Relaxed point defects in Al3PtNi2 (Cmmm)

Each is one defect in a periodic cell, named by the atoms that it adds and removes. Nearby atoms may have rearranged, and its site needn't be the most stable one. Unless it was free, the lattice is the bulk crystal's, which may come from another functional.

One interstitial He atom (Al9HeNi6Pt3), relaxed in r2SCAN with the lattice free:
19
Lattice="-2.5044 4.4438 -4.0539 2.5044 4.4438 4.0539 10.0195 0 4.0526" pbc="T T T"
Al 2.505 4.431 -0.2
Ni 1.252 2.209 0.001
Pt 5.009 4.431 0
Ni 1.252 6.653 0.001
Ni 3.755 6.651 -0.003
Al 7.514 4.431 0.2
Al 2.504 1.532 2.028
Al 7.513 1.559 2.028
Al 5.011 2.859 2.026
He 2.504 4.431 2.028
Al 5.011 6.002 2.026
Al 2.504 7.329 2.028
Al 7.513 7.303 2.028
Pt 5.008 4.431 4.048
Ni 8.768 2.208 4.057
Al 7.514 4.431 4.054
Pt 10.02 4.431 4.06
Ni 6.26 6.654 4.051
Ni 8.768 6.654 4.057
